Relaxed point defects in Y2NiSi (Amm2)

Each is one defect in a periodic cell, named by the atoms that it adds and removes. Nearby atoms may have rearranged, and its site needn't be the most stable one. Unless it was free, the lattice is the bulk crystal's, which may come from another functional.

One interstitial H atom (HNi2Si2Y4), relaxed in r2SCAN with the lattice free:
9
Lattice="0 2.0258 5.3048 4.0192 2.0445 -5.3115 -4.0192 2.0446 -5.3115" pbc="T T T"
Y -0.105 4.04 -9.194
Ni -0.105 4.036 -6.096
Si -2.14 4.071 -4.704
Si 1.931 4.071 -4.704
Y -0.105 2.056 -3.976
H -0.105 1.041 -1.976
Y -2.145 4.072 -1.555
Y 1.935 4.072 -1.555
Ni -0.105 2.04 -0.743
